Relaxed point defects in Ca2V2O7 (P-1)

Each is one defect in a periodic cell, named by the atoms that it adds and removes. Nearby atoms may have rearranged, and its site needn't be the most stable one. Unless it was free, the lattice is the bulk crystal's, which may come from another functional.

One O vacancy (Ca12O41V12, charge +2), loosely relaxed in r2SCAN:
65
Lattice="2.2141 -6.7658 6.3031 -2.6831 7.0051 6.2994 -7.5437 -6.8886 -0.0021" pbc="T T T"
O -0.907 -1.218 0.582
Ca -4.887 -3.818 1.509
V -1.508 -2.297 1.725
V -5.007 -7.183 2.132
O -6.523 -6.084 2.293
O -0.236 -3.064 2.514
O -6.833 -2.987 2.505
O -2.624 -1.337 2.852
O -1.117 1.452 3.473
O -2.006 -5.436 3.566
O -4.259 -3.691 3.827
O -5.41 -7.422 3.934
V -6.967 -6.445 4.057
V -2.102 2.365 4.582
V -2.976 -4.473 4.651
O -0.366 -0.825 4.652
O -1.226 -7.692 4.766
Ca -6.346 -3.065 4.806
Ca 0.382 -2.984 4.837
O -6.962 -0.808 5.003
Ca -3.496 -7.835 5.152
O -6.549 -5.335 5.232
O 0.191 -5.294 5.224
Ca -9.329 -1.053 5.252
Ca -2.53 -0.985 5.329
O -5.567 1.564 5.258
O -2.919 -10.181 5.399
O -8.702 -3.319 5.413
O -1.983 -3.271 5.417
O -2.746 1.31 5.751
O -3.591 -5.493 5.874
O -4.408 -1.161 6.698
O -5.259 -7.954 6.802
O -2.326 -8.245 7.184
O -6.05 -3.36 7.162
O 0.679 -3.303 7.192
O -5.112 3.527 7.193
Ca -5.448 -5.65 7.277
Ca 1.285 -5.573 7.355
O -8.273 -1.328 7.38
O -1.454 -1.298 7.372
Ca -4.514 1.194 7.384
O -1.067 -5.824 7.623
O -6.786 1.039 7.693
Ca -8.434 -3.639 7.771
Ca -1.688 -3.57 7.783
O -7.64 -5.787 7.881
V -5.048 -2.167 7.919
V -5.905 -8.981 7.996
V -1.703 -7.202 8.298
V -1.023 -0.154 8.515
O -2.586 0.836 8.624
O -3.785 -2.976 8.753
O -6.029 -1.184 8.981
O -6.87 -8.037 9.101
O -3.095 -6.718 9.268
O -5.515 -5.297 9.774
O -1.171 -3.611 10.083
O -7.838 -3.537 10.095
O -1.449 -0.458 10.286
V -3.008 0.577 10.416
V -4.18 -6.21 10.547
V -6.581 -4.325 10.894
Ca -3.162 -2.852 11.079
O -7.173 -5.398 12.047

One O vacancy (Ca12O41V12, charge +1, atomic moments summing to 0.9 μB), loosely relaxed in r2SCAN:
65
Lattice="2.2141 -6.7658 6.3031 -2.6831 7.0051 6.2994 -7.5437 -6.8886 -0.0021" pbc="T T T"
O -0.906 -1.205 0.57
O -2.431 -3.473 0.907
Ca -4.868 -3.782 1.493
V -1.509 -2.278 1.73
V -5.014 -7.183 2.149
O -6.538 -6.104 2.31
O -6.852 -3.009 2.493
O -0.225 -3.049 2.519
O -2.584 -1.346 2.854
O -1.098 1.461 3.495
O -2.012 -5.437 3.565
O -4.266 -3.702 3.838
O -5.405 -7.425 3.951
V -6.965 -6.444 4.082
V -6.367 0.532 4.289
V -2.104 2.368 4.591
V -2.979 -4.48 4.657
O -0.359 -0.818 4.694
O -1.225 -7.692 4.76
Ca -6.351 -3.056 4.801
Ca 0.386 -2.988 4.814
O -7.007 -0.868 4.975
Ca -3.487 -7.854 5.181
O -6.528 -5.332 5.247
O 0.195 -5.294 5.204
Ca -9.322 -1.051 5.247
Ca -2.563 -0.993 5.265
O -5.563 1.612 5.285
O -8.705 -3.326 5.433
O -1.986 -3.273 5.414
O -2.745 1.302 5.75
O -3.589 -5.497 5.886
O -4.416 -1.158 6.685
O -5.267 -7.941 6.807
O -2.37 -8.283 7.195
O -6.05 -3.357 7.165
O 0.679 -3.297 7.162
Ca -5.435 -5.64 7.323
Ca 1.278 -5.577 7.35
O -1.484 -1.291 7.343
O -8.272 -1.331 7.394
Ca -4.532 1.209 7.361
O -1.026 -5.751 7.653
O -6.797 1.046 7.718
O -7.655 -5.793 7.848
Ca -8.438 -3.637 7.782
Ca -1.682 -3.568 7.787
V -5.048 -2.159 7.915
V -5.912 -8.984 7.984
V -1.703 -7.173 8.257
V -1.038 -0.158 8.488
O -2.6 0.837 8.608
O -3.778 -2.958 8.745
O -6.024 -1.182 8.985
O -6.902 -8.053 9.076
O -3.014 -6.726 9.347
O -5.518 -5.299 9.747
O -7.836 -3.562 10.081
O -1.16 -3.586 10.094
O -1.452 -0.454 10.264
V -3.009 0.574 10.403
V -6.563 -4.353 10.871
Ca -3.175 -2.87 11.095
O -5.596 -3.185 11.675
O -7.165 -5.419 12.037

One Ca vacancy (Ca11O42V12, charge -2), loosely relaxed in r2SCAN:
65
Lattice="2.2141 -6.7658 6.3031 -2.6831 7.0051 6.2994 -7.5437 -6.8886 -0.0021" pbc="T T T"
O -0.778 -1.081 0.549
V -1.391 -2.209 1.662
V -5.036 -7.234 2.178
O -6.636 -6.32 2.356
O -0.111 -2.933 2.534
O -7.039 -3.027 2.607
O -2.486 -1.375 2.756
O -1.966 -5.391 3.507
O -1.105 1.443 3.559
O -5.427 -7.505 4.031
O -4.187 -3.617 4.04
O -4.569 -0.643 3.97
V -6.957 -6.5 4.148
V -6.074 0.395 4.09
V -2.12 2.362 4.62
V -2.919 -4.482 4.683
O -1.242 -7.67 4.757
Ca -6.269 -2.997 4.763
Ca 0.433 -2.974 4.814
O -7.042 -0.824 4.757
O -0.383 -0.806 4.852
O -6.468 -5.301 5.209
O 0.163 -5.287 5.231
Ca -2.658 -1.064 5.23
Ca -9.285 -0.977 5.22
O -5.628 1.555 5.203
Ca -3.494 -7.922 5.277
O -8.719 -3.315 5.434
O -1.905 -3.307 5.481
O -2.75 1.292 5.783
O -3.527 -5.563 5.855
O -5.275 -7.967 6.842
O -4.456 -1.087 6.814
O -4.802 3.573 7.018
O -6.016 -3.364 7.165
O 0.611 -3.317 7.165
O -2.354 -8.168 7.299
O -8.154 -1.377 7.333
Ca -5.371 -5.648 7.361
Ca 1.336 -5.542 7.379
O -1.595 -1.344 7.39
Ca -4.59 1.294 7.36
O -7.673 -5.859 7.723
O -0.935 -5.852 7.821
Ca -8.412 -3.668 7.769
Ca -1.738 -3.695 7.815
O -6.801 0.963 7.822
V -5.976 -9.009 8.003
V -5.071 -2.154 7.985
V -1.863 -7.124 8.456
V -1.07 -0.172 8.453
O -3.42 -6.051 8.625
O -2.598 0.88 8.597
O -3.768 -2.934 8.769
O -7.003 -8.06 9.064
O -6.067 -1.264 9.092
O -5.555 -5.386 9.77
O -7.854 -3.685 10.037
O -1.193 -3.628 10.101
O -1.467 -0.41 10.258
V -3.022 0.598 10.4
V -6.524 -4.408 10.851
Ca -3.259 -2.903 11.111
O -5.565 -3.148 11.482
O -7.156 -5.421 12.067

One V vacancy (Ca12O42V11, charge -5), loosely relaxed in r2SCAN:
65
Lattice="2.2141 -6.7658 6.3031 -2.6831 7.0051 6.2994 -7.5437 -6.8886 -0.0021" pbc="T T T"
O -0.943 -1.131 0.504
O -4.1 -5.92 1.605
Ca -4.602 -3.473 1.565
V -1.452 -2.296 1.662
V -5.056 -7.204 2.168
O -6.627 -6.388 2.284
O -0.024 -2.991 2.333
O -6.768 -3.012 2.402
O -2.221 -1.651 3
O -1.888 -5.237 3.485
O -8.122 -5.204 3.666
O -4.267 -3.795 3.917
O -5.324 -7.413 3.97
V -5.871 0.205 4.043
V -6.926 -6.358 4.222
O -4.683 -0.995 4.242
V -2.318 2.428 4.338
O -7.236 -0.807 4.422
V -2.917 -4.481 4.674
Ca -6.376 -2.965 4.725
Ca 0.188 -2.985 4.683
O -0.287 -0.737 4.933
Ca -9.357 -1.099 5.21
Ca -2.634 -1.002 5.176
O -5.661 1.458 5.201
O -6.194 -5.325 5.337
O -8.724 -3.364 5.29
O -3.152 -10.267 5.36
Ca -3.347 -7.885 5.363
O -0.063 -5.37 5.372
O -2.04 -3.265 5.545
O -2.811 1.307 5.528
O -3.415 -5.556 5.892
O -1.821 -8.533 6.763
O -5.169 -7.843 6.857
O 0.899 -3.283 6.923
O -4.335 -1.135 6.943
O -6.037 -3.334 7.115
Ca -4.549 1.154 7.243
O -4.936 3.331 7.227
O -8.08 -1.373 7.283
O -1.669 -1.437 7.447
O -7.689 -5.955 7.522
Ca -5.324 -5.598 7.469
Ca 1.196 -5.626 7.499
Ca -8.386 -3.708 7.657
V -5.84 -9.005 7.885
Ca -2.051 -3.905 8.043
V -5.099 -2.189 8.033
V -1.031 -0.209 8.379
O -2.547 0.927 8.493
O -3.466 -5.88 8.764
O -7.013 -8.207 8.916
O -3.941 -3.048 8.927
O -0.492 -5.029 9.004
O -6.098 -1.289 9.088
O -5.987 -5.243 9.671
O -8.141 -3.675 10.076
O -1.317 -0.165 10.211
V -2.951 0.647 10.309
O -1.358 -3.149 10.454
O -3.905 -0.676 10.59
V -6.824 -4.453 10.89
Ca -3.492 -2.869 11.395
O -7.351 -5.555 12.096

One V vacancy (Ca12O42V11, charge -4, atomic moments summing to 0.8 μB), loosely relaxed in r2SCAN:
65
Lattice="2.2141 -6.7658 6.3031 -2.6831 7.0051 6.2994 -7.5437 -6.8886 -0.0021" pbc="T T T"
O -0.971 -1.149 0.506
Ca -4.717 -3.736 1.59
V -1.43 -2.319 1.68
V -5.068 -7.23 2.137
O -6.565 -6.289 2.254
O -6.765 -2.996 2.412
O -0.032 -3.033 2.379
O -2.266 -1.601 2.93
O -1.909 -5.3 3.478
O -8.119 -5.186 3.64
O -5.411 -7.495 3.921
O -4.266 -3.831 3.892
V -5.864 0.205 4.034
V -6.945 -6.34 4.203
O -4.699 -1.01 4.25
V -2.314 2.429 4.335
O -7.244 -0.781 4.41
V -2.907 -4.495 4.66
Ca -6.36 -2.931 4.734
Ca 0.249 -2.949 4.725
O -0.324 -0.708 4.912
Ca -3.502 -7.844 5.191
Ca -9.365 -1.119 5.2
Ca -2.64 -0.998 5.167
O -5.637 1.469 5.191
O -6.183 -5.341 5.32
O -8.709 -3.375 5.292
O -0.039 -5.344 5.361
O -3.082 -10.19 5.467
O -2.026 -3.268 5.507
O -2.797 1.314 5.535
O -3.405 -5.572 5.879
O -2.104 -8.557 6.832
O -5.194 -7.844 6.834
O -4.331 -1.119 6.948
O 0.892 -3.288 6.961
O -6.019 -3.334 7.116
Ca -4.511 1.189 7.232
O -5.034 3.389 7.238
O -8.114 -1.395 7.272
O -1.654 -1.433 7.44
Ca -5.307 -5.601 7.471
Ca 1.208 -5.615 7.496
O -7.666 -5.952 7.562
Ca -8.375 -3.725 7.664
V -5.838 -8.991 7.897
O -6.732 1.017 7.876
Ca -2.013 -3.88 8.038
V -5.085 -2.182 8.029
V -1.026 -0.216 8.392
O -2.549 0.911 8.52
O -3.439 -5.903 8.748
O -7.012 -8.199 8.933
O -3.914 -3.023 8.925
O -0.493 -5.057 9.023
O -6.101 -1.293 9.09
O -5.898 -5.149 9.704
O -8.057 -3.619 10.114
O -1.327 -0.173 10.224
V -2.958 0.633 10.337
O -1.338 -3.132 10.446
O -3.902 -0.689 10.71
V -6.749 -4.391 10.925
Ca -3.453 -2.93 11.325
O -7.298 -5.524 12.084

One interstitial O atom (Ca12O43V12, charge -2), loosely relaxed in r2SCAN:
67
Lattice="2.2141 -6.7658 6.3031 -2.6831 7.0051 6.2994 -7.5437 -6.8886 -0.0021" pbc="T T T"
O -0.927 -1.165 0.462
O -2.699 -3.452 1.046
V -1.207 -2.579 1.405
Ca -4.878 -3.825 1.536
V -5.029 -7.209 2.175
V -3.956 -0.478 2.224
O -6.528 -6.148 2.298
O -6.854 -3 2.552
O -2.506 -1.286 2.705
O -0.219 -2.823 2.792
O -1.957 -5.452 3.527
O -1.021 1.503 3.524
O -4.211 -3.722 3.858
O -5.435 -7.469 3.963
O -4.62 -0.723 3.995
V -6.99 -6.4 4.123
V -6.059 0.419 4.064
V -2.94 -4.543 4.642
O -7.098 -0.759 4.739
V -2.039 2.377 4.689
O -1.243 -7.677 4.825
Ca -6.196 -2.881 4.857
Ca 0.444 -2.911 4.941
O -0.336 -0.72 4.891
Ca -2.627 -1.147 5.135
O -5.548 1.612 5.146
O -6.405 -5.281 5.205
O 0.174 -5.301 5.229
Ca -9.317 -1.1 5.244
Ca -3.512 -7.931 5.27
O -8.433 -3.374 5.346
O -2.91 -10.216 5.461
O -1.978 -3.374 5.5
O -2.621 1.069 5.617
O -3.607 -5.601 5.79
O -3.007 3.309 6.695
O -5.37 -8.073 6.765
O -4.421 -1.121 6.814
O -5.954 -3.379 7.219
Ca -4.431 1.316 7.213
O 0.636 -3.407 7.281
O -2.484 -8.255 7.41
Ca -5.411 -5.68 7.384
Ca 1.193 -5.734 7.425
O -8.195 -1.377 7.377
O -1.539 -1.374 7.373
O -7.682 -5.854 7.761
O -1.072 -5.835 7.809
Ca -8.519 -3.668 7.842
O -6.716 0.978 7.799
Ca -1.764 -3.702 7.886
V -5.949 -9.059 8.03
V -5.032 -2.151 8.025
V -1.07 -0.194 8.452
O -2.592 0.844 8.609
O -3.515 -6.03 8.668
O -3.735 -2.875 8.878
O -6.946 -8.075 9.062
O -6.053 -1.252 9.101
O -5.621 -5.289 9.826
O -1.076 -3.582 10.143
O -7.864 -3.607 10.151
O -1.471 -0.465 10.251
V -3.011 0.564 10.424
V -6.574 -4.407 10.944
Ca -3.149 -2.868 11.196
O -7.202 -5.476 12.113

One interstitial O atom (Ca12O43V12, charge -1, atomic moments summing to 0.9 μB), loosely relaxed in r2SCAN:
67
Lattice="2.2141 -6.7658 6.3031 -2.6831 7.0051 6.2994 -7.5437 -6.8886 -0.0021" pbc="T T T"
O -0.805 -1.024 0.663
O -2.726 -3.405 1.063
Ca -4.954 -3.933 1.491
V -1.388 -2.291 1.641
V -4.971 -7.257 2.189
O -6.441 -6.113 2.339
O -6.888 -3.046 2.526
O -0.2 -2.902 2.699
O -2.531 -1.389 2.729
O -1.955 -5.476 3.534
O -0.998 1.469 3.5
O -4.262 -3.789 3.813
O -5.43 -7.527 3.99
O -4.586 -0.686 3.999
V -6.935 -6.442 4.128
V -6.068 0.402 4.119
V -2.956 -4.536 4.614
V -2.052 2.33 4.601
Ca -6.26 -2.966 4.837
O -7.058 -0.791 4.809
O -0.353 -0.755 4.826
O -1.197 -7.681 4.854
Ca 0.473 -2.915 4.884
O -6.426 -5.313 5.239
O 0.194 -5.282 5.239
Ca -2.623 -1.101 5.2
O -5.577 1.579 5.202
Ca -3.471 -7.914 5.251
Ca -9.311 -1.043 5.302
O -2.902 -10.196 5.41
O -8.609 -3.356 5.397
O -1.995 -3.338 5.429
O -2.598 1.144 5.684
O -3.569 -5.568 5.818
O -3.522 3.454 6.526
O -5.325 -8.021 6.8
O -4.388 -1.095 6.846
O -5.95 -3.358 7.179
O 0.617 -3.335 7.225
Ca -4.426 1.333 7.287
O -2.491 -8.287 7.399
Ca -5.379 -5.649 7.399
Ca 1.292 -5.577 7.423
O -8.198 -1.41 7.414
O -1.535 -1.37 7.408
O -7.65 -5.872 7.768
O -1.007 -5.925 7.766
Ca -8.619 -3.747 7.786
Ca -1.788 -3.747 7.791
O -6.695 0.93 7.763
V -5.952 -9.026 8.02
V -5.021 -2.154 8.013
V -1.873 -7.191 8.487
V -1.031 -0.203 8.485
O -2.534 0.889 8.641
O -3.44 -6.081 8.655
O -3.738 -2.92 8.841
O -6.926 -8.073 9.1
O -6.043 -1.259 9.116
O -5.538 -5.332 9.827
O -1.099 -3.711 10.009
O -7.835 -3.656 10.076
O -1.453 -0.481 10.288
V -2.986 0.57 10.444
V -6.531 -4.396 10.899
Ca -3.036 -2.881 11.187
O -7.141 -5.417 12.124

One interstitial Ca atom (Ca13O42V12, charge +2), loosely relaxed in r2SCAN:
67
Lattice="2.2141 -6.7658 6.3031 -2.6831 7.0051 6.2994 -7.5437 -6.8886 -0.0021" pbc="T T T"
O -0.835 -1.148 0.523
O -2.461 -3.392 0.836
Ca -4.801 -3.782 1.439
O -3.988 -6.021 1.727
V -1.475 -2.217 1.659
V -4.008 -0.339 2.22
O -6.911 -3.186 2.314
V -5.127 -7.148 2.368
O -6.568 -6.128 2.39
O -0.202 -3.101 2.383
O -2.439 -1.344 2.829
O -1.854 -5.339 3.614
O -1.095 1.414 3.583
O -4.266 -3.741 3.729
O -4.572 -0.493 3.962
O -5.507 -7.531 4.058
V -7.104 -6.465 4.197
O -7.076 -0.812 4.341
Ca -6.359 -3.158 4.525
V -2.99 -4.479 4.611
Ca 0.258 -3.087 4.742
V -2.077 2.397 4.672
O -1.278 -7.676 4.792
O -0.397 -0.848 4.88
Ca -9.368 -1.076 5.161
O -5.771 1.501 5.165
Ca -3.499 -7.905 5.295
O 0.261 -5.361 5.31
O -6.555 -5.337 5.282
Ca -2.662 -0.963 5.31
O -8.627 -3.284 5.435
O -2.107 -3.268 5.486
O -3.639 -5.576 5.716
O -2.704 1.403 5.886
Ca -6.277 -0.469 6.347
O -5.292 -7.916 6.839
O -5.878 -3.085 6.985
O 0.603 -3.291 7.071
O -4.252 -0.879 7.136
Ca -5.369 -5.568 7.264
O -2.38 -8.218 7.429
Ca 1.344 -5.543 7.354
O -1.549 -1.301 7.39
O -8.15 -1.246 7.419
Ca -4.243 1.551 7.628
O -7.6 -5.858 7.797
Ca -8.322 -3.651 7.814
Ca -1.707 -3.689 7.809
V -5.96 -9.031 7.911
O -0.883 -5.858 7.85
V -4.921 -2.148 8.119
O -3.348 -5.901 8.474
V -0.975 -0.209 8.496
O -2.421 0.94 8.754
O -3.698 -3.037 8.875
O -6.97 -8.168 9.059
O -6.059 -1.368 9.138
O -5.544 -5.187 9.647
V -3.975 -6.175 10.101
O -7.861 -3.632 10.161
O -1.13 -3.608 10.154
O -1.5 -0.603 10.289
V -2.931 0.523 10.488
V -6.519 -4.371 10.887
Ca -3.141 -2.825 11.122
O -5.568 -3.184 11.706
O -6.999 -5.512 12.054

One interstitial Ca atom (Ca13O42V12, charge +1, atomic moments summing to 0.9 μB), loosely relaxed in r2SCAN:
67
Lattice="2.2141 -6.7658 6.3031 -2.6831 7.0051 6.2994 -7.5437 -6.8886 -0.0021" pbc="T T T"
O -0.819 -1.135 0.523
O -2.469 -3.379 0.847
Ca -4.792 -3.782 1.417
O -3.984 -6.022 1.728
V -1.47 -2.203 1.667
O -6.919 -3.208 2.287
V -5.095 -7.171 2.372
O -6.557 -6.159 2.396
O -0.197 -3.107 2.385
O -2.401 -1.354 2.84
O -1.863 -5.354 3.591
O -1.061 1.44 3.589
O -4.269 -3.752 3.715
O -4.586 -0.577 3.985
O -5.488 -7.534 4.069
V -7.073 -6.452 4.2
O -7.141 -0.852 4.376
Ca -6.364 -3.104 4.496
V -2.994 -4.488 4.591
Ca 0.254 -3.073 4.732
V -2.07 2.399 4.669
O -1.268 -7.682 4.775
O -0.38 -0.823 4.897
Ca -9.343 -1.05 5.151
O -5.742 1.546 5.225
Ca -3.483 -7.906 5.318
O 0.233 -5.355 5.307
O -6.516 -5.312 5.268
Ca -2.66 -0.978 5.283
O -2.892 -10.167 5.404
O -8.631 -3.289 5.451
O -2.11 -3.281 5.475
O -3.644 -5.578 5.701
O -2.695 1.383 5.867
Ca -6.258 -0.465 6.311
O -5.301 -7.917 6.832
O -5.857 -3.075 6.984
O 0.596 -3.294 7.054
O -4.239 -0.873 7.152
Ca -5.362 -5.558 7.295
O -2.369 -8.225 7.44
Ca 1.347 -5.551 7.358
O -8.128 -1.265 7.425
O -1.574 -1.323 7.389
Ca -4.251 1.568 7.593
O -7.608 -5.879 7.754
Ca -8.338 -3.672 7.826
Ca -1.713 -3.734 7.802
V -5.969 -9.038 7.901
O -0.841 -5.865 7.926
V -4.912 -2.14 8.128
O -3.346 -5.901 8.425
V -1.892 -7.053 8.54
V -0.987 -0.218 8.474
O -2.423 0.947 8.734
O -3.694 -3.032 8.88
O -7 -8.194 9.033
O -6.061 -1.358 9.147
O -5.602 -5.16 9.671
V -3.954 -6.164 10.156
O -7.89 -3.62 10.158
O -1.127 -3.608 10.152
O -1.489 -0.574 10.276
V -2.935 0.531 10.473
V -6.543 -4.36 10.897
Ca -3.161 -2.854 11.14
O -7.012 -5.491 12.089

One interstitial V atom (Ca12O42V13, charge +5), loosely relaxed in r2SCAN:
67
Lattice="2.2141 -6.7658 6.3031 -2.6831 7.0051 6.2994 -7.5437 -6.8886 -0.0021" pbc="T T T"
V -2.671 -1.624 0.68
O -0.926 -1.038 0.662
Ca -4.963 -3.862 1.369
V -4.877 -7.371 2.224
O -6.882 -6.815 2.319
O -6.945 -3.219 2.406
V -0.588 -1.364 2.446
O -0.046 -2.914 2.525
O -2.32 -1.395 2.659
O -0.943 1.451 3.566
O -4.219 -3.878 3.722
O -2.005 -5.894 3.84
O -5.303 -7.118 4.047
O -4.414 -0.384 4.027
V -6.968 -6.433 4.216
V -6.179 0.492 4.228
O -0.384 -1 4.44
V -2.962 -4.563 4.64
V -2.072 2.379 4.602
Ca -6.294 -3.088 4.735
O -6.914 -0.863 4.841
Ca 0.494 -3.093 4.872
O 0.363 -5.355 5.233
Ca -3.415 -7.737 5.261
O -1.943 -3.321 5.276
O -8.737 -3.225 5.334
Ca -2.606 -1.004 5.33
Ca -9.231 -0.923 5.271
O -0.914 -7.884 5.368
O -6.658 -5.341 5.413
O -5.658 1.545 5.394
O -2.651 1.393 5.862
O -4.348 -12.159 5.987
O -3.592 -5.375 5.975
O -4.448 -1.041 6.797
O -5.209 -7.949 6.868
O -5.225 3.737 6.889
O -6.05 -3.327 7.089
O 0.572 -3.186 7.15
Ca -5.42 -5.583 7.436
O -8.134 -1.424 7.359
O -1.541 -1.286 7.387
Ca -4.475 1.24 7.427
Ca 1.405 -5.273 7.457
O -2.251 -8.247 7.578
Ca -1.76 -3.661 7.647
Ca -8.412 -3.77 7.674
O -6.888 0.994 7.845
O -7.641 -5.889 7.898
O -0.868 -5.896 7.859
V -5.083 -2.161 7.889
V -5.93 -8.984 7.998
V -2.033 -6.839 8.631
O -3.79 -2.99 8.605
V -0.962 -0.267 8.561
O -3.482 -5.931 8.652
O -2.486 0.981 8.809
O -6.912 -8.074 9.145
O -6.049 -1.272 9.11
O -5.499 -5.348 9.929
O -1.147 -3.801 9.963
O -7.777 -3.59 10.073
O -1.563 -0.683 10.311
V -2.912 0.554 10.467
Ca -3.181 -3.081 10.756
V -6.488 -4.262 10.938
O -5.508 -3.019 11.616

One interstitial V atom (Ca12O42V13, charge +4, atomic moments summing to 0.9 μB), loosely relaxed in r2SCAN:
67
Lattice="2.2141 -6.7658 6.3031 -2.6831 7.0051 6.2994 -7.5437 -6.8886 -0.0021" pbc="T T T"
O -0.874 -0.981 0.618
V -2.57 -1.655 0.783
Ca -4.944 -3.821 1.382
O -4.205 -5.983 1.564
V -4.889 -7.347 2.226
O -6.843 -6.763 2.318
O -6.941 -3.209 2.407
V -0.579 -1.383 2.428
O -0.026 -2.933 2.508
O -2.366 -1.392 2.654
O -0.971 1.437 3.563
O -4.235 -3.852 3.729
O -2.006 -5.824 3.815
O -4.44 -0.405 4.003
O -5.306 -7.182 4.064
V -6.958 -6.463 4.199
V -6.164 0.487 4.216
O -0.397 -1.009 4.432
V -2.972 -4.549 4.64
V -2.076 2.373 4.603
Ca -6.305 -3.087 4.733
O -6.923 -0.858 4.828
Ca 0.466 -3.118 4.855
Ca -3.384 -7.737 5.277
O 0.349 -5.374 5.254
O -1.952 -3.313 5.292
O -8.729 -3.234 5.338
Ca -2.616 -0.998 5.315
Ca -9.228 -0.915 5.265
O -0.925 -7.854 5.361
O -6.653 -5.346 5.383
O -5.657 1.538 5.39
O -2.66 1.387 5.862
O -4.351 -12.192 5.959
O -3.602 -5.381 5.968
O -4.455 -1.037 6.79
O -5.209 -7.943 6.859
O -5.2 3.699 6.924
O -6.035 -3.331 7.101
O 0.576 -3.195 7.136
Ca -5.44 -5.608 7.428
O -8.11 -1.409 7.356
O -1.528 -1.307 7.369
O -2.264 -8.213 7.522
Ca 1.411 -5.282 7.451
Ca -4.479 1.252 7.46
Ca -8.39 -3.744 7.671
Ca -1.759 -3.656 7.665
O -7.671 -5.875 7.904
O -0.873 -5.871 7.871
V -5.078 -2.148 7.899
V -5.933 -8.98 7.987
V -1.016 -0.25 8.55
V -2.04 -6.847 8.595
O -3.484 -5.917 8.643
O -3.777 -2.948 8.633
O -2.564 0.829 8.806
O -6.898 -8.069 9.121
O -6.041 -1.253 9.109
O -5.492 -5.336 9.913
O -1.156 -3.786 9.983
O -7.782 -3.6 10.069
O -1.492 -0.661 10.327
V -2.932 0.472 10.556
Ca -3.187 -3.062 10.8
V -6.489 -4.274 10.93
O -5.517 -3.029 11.624

O in place of one Ca atom (Ca11O43V12, charge +2), loosely relaxed in r2SCAN:
66
Lattice="2.2141 -6.7658 6.3031 -2.6831 7.0051 6.2994 -7.5437 -6.8886 -0.0021" pbc="T T T"
O -2.549 -3.45 0.976
Ca -4.929 -3.77 1.328
O -4.163 -5.899 1.645
V -1.481 -2.278 1.635
V -5.206 -7.152 2.144
O -6.749 -6.251 2.212
O -6.793 -3.007 2.494
O -0.269 -3.035 2.529
O -2.402 -1.086 2.606
O -2.042 -5.436 3.612
O -1.184 1.433 3.563
O -5.461 -7.477 3.872
V -7.149 -6.406 4.084
O -4.218 -3.387 4.064
O -4.194 -1.823 4.38
V -2.125 2.462 4.66
O -1.214 -7.64 4.834
V -2.888 -4.507 4.763
Ca -6.439 -3.01 4.807
Ca 0.396 -2.891 4.846
O -6.904 -0.72 4.882
O -0.349 -0.746 4.872
Ca -3.496 -7.8 5.093
O -6.473 -5.292 5.146
O 0.298 -5.256 5.095
Ca -9.244 -0.945 5.174
O -8.643 -3.173 5.276
O -5.671 1.689 5.334
O -1.845 -3.472 5.531
O -3.533 -1.438 5.494
O -3.626 -5.523 5.896
O -2.731 1.801 6.072
O -4.495 -1.104 6.55
O -3.533 5.608 6.639
O -5.245 -8.064 6.713
Ca -5.541 -5.768 7.243
O -6.023 -3.42 7.19
O 0.693 -3.366 7.222
O -2.41 -8.189 7.277
Ca 1.2 -5.655 7.252
O -8.19 -1.37 7.332
O -1.118 -5.792 7.394
O -1.449 -1.358 7.353
Ca -4.579 1.254 7.423
Ca -8.591 -3.68 7.658
O -7.728 -5.79 7.765
Ca -1.635 -3.568 7.854
V -5.023 -2.262 7.936
V -5.878 -9.027 7.966
V -1.662 -7.095 8.263
V -1.051 -0.195 8.429
O -2.67 0.728 8.602
O -3.748 -2.994 8.768
O -5.884 -1.209 8.916
O -6.819 -7.988 9.005
O -2.958 -6.384 9.258
O -5.518 -5.25 9.711
O -7.842 -3.527 10.015
O -1.187 -3.577 10.1
O -1.432 -0.516 10.241
V -2.926 0.53 10.395
V -4.138 -6.076 10.504
V -6.578 -4.267 10.828
Ca -3.062 -2.751 11.163
O -5.601 -3.085 11.594
O -7.132 -5.311 12.039

O in place of one Ca atom (Ca11O43V12, charge +4, atomic moments summing to 1.7 μB), loosely relaxed in r2SCAN:
66
Lattice="2.2141 -6.7658 6.3031 -2.6831 7.0051 6.2994 -7.5437 -6.8886 -0.0021" pbc="T T T"
O -0.908 -1.268 0.516
Ca -4.857 -3.87 1.549
V -1.446 -2.353 1.707
V -3.865 -0.526 2.048
V -4.965 -7.285 2.19
O -6.356 -5.78 2.321
O -0.159 -2.971 2.6
O -6.81 -2.899 2.599
O -2.489 -1.362 2.791
O -2.057 -5.482 3.396
O -1.065 1.5 3.393
O -4.999 -0.739 3.592
O -4.12 -3.669 3.838
V -6.9 -6.153 3.906
O -5.859 -7.579 3.969
V -6.37 0.556 4.25
V -2.021 2.386 4.517
V -2.91 -4.588 4.581
Ca 0.459 -2.765 4.921
Ca -5.997 -2.741 4.932
O -0.74 -0.495 4.948
O -6.334 -5.111 5.029
O -5.44 1.586 5.146
Ca -3.56 -7.938 5.224
O -0.004 -5.123 5.176
O -7.058 -0.647 5.153
Ca -9.355 -1.048 5.262
O -2.011 -0.409 5.302
O -1.765 -3.477 5.414
O -2.904 -10.234 5.472
O -8.725 -3.406 5.475
O -2.536 0.884 5.559
O -3.593 -5.607 5.767
O -5.358 -8.029 6.749
O -4.574 -1.296 6.798
O -2.142 -8.307 7.147
Ca 1.198 -5.626 7.227
O -4.989 3.396 7.203
Ca -5.43 -5.7 7.281
O -6.082 -3.441 7.266
O 0.68 -3.344 7.316
Ca -4.513 1.041 7.307
O -8.349 -1.316 7.424
O -1.453 -1.364 7.487
O -7.674 -5.859 7.636
O -6.787 0.903 7.67
O -1.098 -5.819 7.803
Ca -1.748 -3.582 7.81
Ca -8.411 -3.68 7.916
V -5.904 -8.993 8.054
V -5.112 -2.254 8.054
V -0.966 -0.169 8.493
O -2.561 0.876 8.579
O -3.543 -6.765 8.826
O -3.802 -3.014 8.852
O -6.885 -7.994 9.139
O -6.222 -1.269 9.126
O -5.516 -5.292 9.797
O -7.836 -3.551 10.184
O -1.134 -3.619 10.171
O -1.465 -0.324 10.337
V -3.008 0.607 10.341
V -6.573 -4.365 10.948
O -3.994 -0.629 10.904
Ca -3.199 -2.775 11.195
O -7.197 -5.444 12.078
